Relaxed surfaces of SiC (R3m)

Miller indices refer to the conventional cell with roughly a = 3.1 Å, c = 75.6 Å. A slab's termination, or an adsorbate's site, needn't be the most stable one. Unless it was free, the lattice is the bulk crystal's, which may come from another functional.

A (11-20) slab (70 C and 70 Si atoms), relaxed in r2SCAN+rVV10:
140
Lattice="5.3232 0 0 1.7744 25.2011 0 0 0 22.9401" pbc="T T F"
C 1.76 6.884 6.837
C 5.284 1.842 6.918
C 3.542 4.393 6.853
C 5.331 9.364 6.894
C 1.746 11.887 6.891
C 5.336 14.411 6.895
C 1.749 16.935 6.894
C 5.339 19.458 6.894
C 1.753 21.98 6.893
C 5.34 24.503 6.892
Si 5.141 0.106 7.08
Si 3.716 2.652 7.082
Si 1.958 5.151 7.088
Si 5.494 7.633 7.085
Si 1.596 10.153 7.059
Si 5.485 12.679 7.065
Si 1.598 15.203 7.068
Si 5.487 17.726 7.068
Si 1.602 20.248 7.068
Si 5.492 22.772 7.067
Si 4.441 5.034 8.339
Si 2.649 7.547 8.325
Si 4.424 10.055 8.345
Si 2.656 12.576 8.346
Si 4.426 15.1 8.348
Si 2.66 17.623 8.348
Si 4.429 20.146 8.348
Si 2.663 22.67 8.346
Si 4.433 25.191 8.347
C 2.647 1.877 8.374
Si 0.895 2.512 8.362
C 0.876 4.387 8.374
C 4.409 6.906 8.386
C 2.666 9.429 8.383
C 4.412 11.943 8.38
C 2.67 14.465 8.381
C 4.415 16.989 8.381
C 2.674 19.512 8.381
C 4.418 22.036 8.38
C 2.675 24.561 8.378
Si 5.317 0.01 9.942
C 5.335 1.903 9.935
Si 3.561 2.532 9.943
C 3.562 4.418 9.925
Si 1.785 5.046 9.942
C 1.774 6.932 9.923
Si 5.318 7.559 9.942
C 5.303 9.451 9.931
Si 1.758 10.078 9.939
C 1.774 11.973 9.93
Si 5.32 12.599 9.938
C 5.307 14.495 9.931
Si 1.762 15.121 9.939
C 1.778 17.017 9.93
Si 5.324 17.644 9.939
C 5.311 19.54 9.93
Si 1.765 20.167 9.939
C 1.782 22.063 9.929
Si 5.328 22.689 9.939
C 5.314 24.585 9.93
Si 2.664 0.004 11.47
C 2.661 1.9 11.47
Si 0.887 2.523 11.47
C 0.887 4.411 11.47
Si 4.433 5.037 11.47
C 4.425 6.923 11.47
Si 2.648 7.554 11.47
C 2.653 9.447 11.47
Si 4.428 10.073 11.47
C 4.425 11.968 11.47
Si 2.651 12.594 11.47
C 2.657 14.49 11.47
Si 4.432 15.116 11.47
C 4.429 17.013 11.47
Si 2.654 17.638 11.47
C 2.66 19.535 11.47
Si 4.435 20.161 11.47
C 4.433 22.057 11.47
Si 2.658 22.682 11.47
C 2.664 24.578 11.47
Si 5.317 0.01 12.998
C 5.335 1.903 13.005
Si 3.561 2.532 12.997
C 3.562 4.418 13.015
Si 1.785 5.046 12.999
C 1.774 6.932 13.017
Si 5.318 7.559 12.999
C 5.303 9.451 13.009
Si 1.758 10.078 13.001
C 1.774 11.973 13.01
Si 5.32 12.599 13.002
C 5.307 14.495 13.01
Si 1.762 15.121 13.001
C 1.778 17.017 13.01
Si 5.324 17.644 13.001
C 5.311 19.54 13.01
Si 1.765 20.167 13.001
C 1.782 22.063 13.011
Si 5.328 22.689 13.001
C 5.314 24.585 13.01
C 2.647 1.877 14.567
Si 0.895 2.512 14.578
C 0.876 4.387 14.566
Si 4.441 5.034 14.602
C 4.409 6.906 14.554
Si 2.649 7.547 14.615
C 2.666 9.429 14.558
Si 4.424 10.055 14.595
C 4.412 11.943 14.56
Si 2.656 12.576 14.595
C 2.67 14.465 14.559
Si 4.426 15.1 14.592
C 4.415 16.989 14.559
Si 2.66 17.623 14.592
C 2.674 19.512 14.559
Si 4.429 20.146 14.592
C 4.418 22.036 14.56
Si 2.663 22.67 14.594
C 2.675 24.561 14.562
Si 4.433 25.191 14.593
Si 5.141 0.106 15.86
Si 3.716 2.652 15.858
Si 1.958 5.151 15.852
Si 5.494 7.633 15.855
Si 1.596 10.153 15.881
Si 5.485 12.679 15.875
Si 1.598 15.203 15.873
Si 5.487 17.726 15.872
Si 1.602 20.248 15.872
Si 5.492 22.772 15.873
C 5.284 1.842 16.022
C 5.331 9.364 16.046
C 1.746 11.887 16.049
C 5.336 14.411 16.045
C 1.749 16.935 16.046
C 5.339 19.458 16.046
C 1.753 21.98 16.047
C 5.34 24.503 16.048
C 3.542 4.393 16.087
C 1.76 6.884 16.104

A (10-14) slab (40 C and 40 Si atoms), relaxed in r2SCAN+rVV10 with the first 36 atoms held:
80
Lattice="3.0734 0 0 0 25.4498 0 0 0 25.4056" pbc="T T F"
C 0 1.881 10.461
C 1.537 6.981 10.639
C 1.537 19.715 10.637
Si 0 0.005 10.725
Si 1.537 5.11 10.902
Si 1.537 17.839 10.902
C 0 22.336 11.164
C 1.537 14.72 11.341
Si 0 20.461 11.428
Si 1.537 12.845 11.605
C 0 4.616 11.868
C 0 17.341 11.868
C 1.537 9.726 12.044
Si 0 2.745 12.131
Si 0 15.466 12.132
Si 1.537 7.85 12.308
C 0 12.347 12.571
C 0 25.081 12.57
Si 0 10.471 12.835
Si 0 23.205 12.834
C 1.537 2.252 13.097
C 0 7.352 13.274
C 0 20.086 13.273
Si 1.537 0.377 13.361
Si 0 5.481 13.538
Si 0 18.211 13.537
C 1.537 22.707 13.8
C 0 15.091 13.976
Si 1.537 20.832 14.064
Si 0 13.216 14.241
C 1.537 4.987 14.503
C 1.537 17.712 14.503
C 0 10.097 14.68
Si 1.537 3.116 14.767
Si 1.537 15.837 14.767
Si 0 8.221 14.944
Si 0 2.567 7.334
C 0 24.379 7.395
C 1.537 1.617 7.776
Si 0 22.688 7.784
Si 1.537 25.139 7.996
C 0 19.31 8.103
Si 0 4.876 8.277
Si 0 17.622 8.483
C 1.537 21.949 8.48
Si 1.537 20.055 8.723
C 0 14.279 8.804
Si 0 12.59 9.189
C 1.537 16.903 9.189
C 1.537 4.249 9.263
Si 1.537 15.019 9.425
C 0 9.276 9.475
Si 1.537 2.424 9.571
Si 0 7.537 9.738
C 1.537 11.89 9.905
C 1.537 24.754 9.927
Si 1.537 9.997 10.109
Si 1.537 22.874 10.209
C 1.537 12.694 15.205
C 1.537 25.406 15.265
Si 1.537 10.82 15.449
C 0 2.576 15.595
Si 1.537 23.537 15.553
Si 0 0.855 15.736
C 1.537 7.744 15.786
C 1.537 20.381 15.975
Si 1.537 5.891 16.187
Si 1.537 18.511 16.257
C 0 22.988 16.354
Si 0 21.266 16.457
C 1.537 15.335 16.697
Si 1.537 13.448 16.962
C 0 17.952 17.054
C 0 6.104 17.246
Si 0 16.228 17.168
C 1.537 10.182 17.504
Si 1.537 8.259 17.57
C 0 12.843 17.742
Si 0 11.117 17.906
C 0 7.285 17.959

A (11-20) slab (110 C and 110 Si atoms), relaxed in r2SCAN+rVV10 with the first 100 atoms held:
220
Lattice="5.3232 0 0 1.7744 25.2011 0 0 0 29.0868" pbc="T T F"
Si 2.662 0.005 11.47
C 2.662 1.9 11.47
Si 0.887 2.522 11.47
C 0.887 4.412 11.47
Si 4.436 5.035 11.47
C 4.436 6.925 11.47
Si 2.662 7.553 11.47
C 2.662 9.447 11.47
Si 4.436 10.075 11.47
C 4.436 11.969 11.47
Si 2.662 12.597 11.47
C 2.662 14.491 11.47
Si 4.436 15.119 11.47
C 4.436 17.013 11.47
Si 2.662 17.641 11.47
C 2.662 19.535 11.47
Si 4.436 20.163 11.47
C 4.436 22.057 11.47
Si 2.662 22.685 11.47
C 2.662 24.578 11.47
Si 0 0.005 13.007
C 5.323 1.9 13.007
Si 3.549 2.522 13.007
C 3.549 4.412 13.007
Si 1.774 5.035 13.007
C 1.774 6.925 13.007
Si 5.323 7.553 13.007
C 5.323 9.447 13.007
Si 1.774 10.075 13.007
C 1.774 11.969 13.007
Si 5.323 12.597 13.007
C 5.323 14.491 13.007
Si 1.774 15.119 13.007
C 1.774 17.013 13.007
Si 5.323 17.641 13.007
C 5.323 19.535 13.007
Si 1.774 20.163 13.007
C 1.774 22.057 13.007
Si 5.323 22.685 13.007
C 5.323 24.578 13.007
Si 2.662 0.005 14.543
C 2.662 1.9 14.543
Si 0.887 2.522 14.543
C 0.887 4.412 14.543
Si 4.436 5.035 14.543
C 4.436 6.925 14.543
Si 2.662 7.553 14.543
C 2.662 9.447 14.543
Si 4.436 10.075 14.543
C 4.436 11.969 14.543
Si 2.662 12.597 14.543
C 2.662 14.491 14.543
Si 4.436 15.119 14.543
C 4.436 17.013 14.543
Si 2.662 17.641 14.543
C 2.662 19.535 14.543
Si 4.436 20.163 14.543
C 4.436 22.057 14.543
Si 2.662 22.685 14.543
C 2.662 24.578 14.543
Si 0 0.005 16.08
C 5.323 1.9 16.08
Si 3.549 2.522 16.08
C 3.549 4.412 16.08
Si 1.774 5.035 16.08
C 1.774 6.925 16.08
Si 5.323 7.553 16.08
C 5.323 9.447 16.08
Si 1.774 10.075 16.08
C 1.774 11.969 16.08
Si 5.323 12.597 16.08
C 5.323 14.491 16.08
Si 1.774 15.119 16.08
C 1.774 17.013 16.08
Si 5.323 17.641 16.08
C 5.323 19.535 16.08
Si 1.774 20.163 16.08
C 1.774 22.057 16.08
Si 5.323 22.685 16.08
C 5.323 24.578 16.08
Si 2.662 0.005 17.617
C 2.662 1.9 17.617
Si 0.887 2.522 17.617
C 0.887 4.412 17.617
Si 4.436 5.035 17.617
C 4.436 6.925 17.617
Si 2.662 7.553 17.617
C 2.662 9.447 17.617
Si 4.436 10.075 17.617
C 4.436 11.969 17.617
Si 2.662 12.597 17.617
C 2.662 14.491 17.617
Si 4.436 15.119 17.617
C 4.436 17.013 17.617
Si 2.662 17.641 17.617
C 2.662 19.535 17.617
Si 4.436 20.163 17.617
C 4.436 22.057 17.617
Si 2.662 22.685 17.617
C 2.662 24.578 17.617
C 1.766 6.883 6.841
C 5.285 1.84 6.922
C 3.545 4.392 6.857
C 5.339 9.363 6.899
C 1.752 11.886 6.896
C 5.343 14.41 6.899
C 1.753 16.933 6.899
C 5.343 19.456 6.899
C 1.754 21.979 6.897
C 5.342 24.502 6.895
Si 5.143 0.104 7.082
Si 3.716 2.651 7.085
Si 1.961 5.149 7.091
Si 5.5 7.632 7.088
Si 1.603 10.152 7.062
Si 5.491 12.678 7.068
Si 1.605 15.201 7.07
Si 5.491 17.724 7.071
Si 1.605 20.247 7.071
Si 5.493 22.771 7.069
Si 4.444 5.033 8.342
Si 2.656 7.546 8.328
Si 4.431 10.054 8.348
Si 2.663 12.575 8.348
Si 2.665 22.669 8.349
Si 4.433 25.191 8.35
C 2.648 1.876 8.374
Si 0.896 2.511 8.365
C 0.878 4.386 8.376
C 4.416 6.905 8.389
C 2.674 9.428 8.384
C 4.419 11.943 8.383
C 2.677 14.464 8.382
Si 4.432 15.099 8.351
C 4.419 16.988 8.383
Si 2.665 17.622 8.351
C 2.678 19.511 8.383
Si 4.432 20.145 8.351
C 4.42 22.035 8.381
C 2.676 24.559 8.38
Si 5.318 0.008 9.943
C 5.334 1.901 9.938
Si 3.56 2.529 9.946
C 3.563 4.416 9.928
Si 1.786 5.044 9.944
C 1.782 6.931 9.926
Si 5.326 7.558 9.943
C 5.313 9.451 9.935
Si 1.767 10.078 9.94
C 1.782 11.972 9.934
Si 5.328 12.599 9.94
C 5.314 14.494 9.934
Si 1.768 15.12 9.94
C 1.783 17.016 9.934
Si 5.329 17.643 9.941
C 5.315 19.539 9.934
Si 1.769 20.166 9.941
C 1.783 22.062 9.933
Si 5.329 22.688 9.941
C 5.314 24.583 9.933
Si 5.318 0.008 19.144
C 5.334 1.901 19.149
Si 3.56 2.529 19.141
Si 1.786 5.044 19.143
Si 5.326 7.558 19.144
Si 1.767 10.078 19.147
Si 5.328 12.599 19.147
Si 1.768 15.12 19.146
Si 5.329 17.643 19.146
Si 1.769 20.166 19.146
Si 5.329 22.688 19.146
C 3.563 4.416 19.159
C 1.782 6.931 19.16
C 5.313 9.451 19.152
C 1.782 11.972 19.153
C 5.314 14.494 19.153
C 1.783 17.016 19.153
C 5.315 19.539 19.153
C 1.783 22.062 19.154
C 5.314 24.583 19.154
C 2.648 1.876 20.712
Si 0.896 2.511 20.722
C 0.878 4.386 20.711
Si 4.444 5.033 20.745
C 4.416 6.905 20.697
C 2.674 9.428 20.702
Si 4.431 10.054 20.739
C 4.419 11.943 20.704
Si 2.663 12.575 20.738
C 2.677 14.464 20.704
Si 4.432 15.099 20.736
C 4.419 16.988 20.704
Si 2.665 17.622 20.736
C 2.678 19.511 20.704
Si 4.432 20.145 20.736
C 4.42 22.035 20.705
Si 2.665 22.669 20.738
C 2.676 24.559 20.707
Si 4.433 25.191 20.737
Si 2.656 7.546 20.759
Si 5.143 0.104 22.004
Si 3.716 2.651 22.002
Si 1.961 5.149 21.996
Si 5.5 7.632 21.999
Si 1.603 10.152 22.024
Si 5.491 12.678 22.018
Si 1.605 15.201 22.017
Si 5.491 17.724 22.016
Si 1.605 20.247 22.016
Si 5.493 22.771 22.017
C 5.285 1.84 22.165
C 3.545 4.392 22.229
C 1.766 6.883 22.246
C 5.339 9.363 22.188
C 1.752 11.886 22.19
C 5.343 14.41 22.188
C 1.753 16.933 22.188
C 5.343 19.456 22.188
C 1.754 21.979 22.189
C 5.342 24.502 22.191
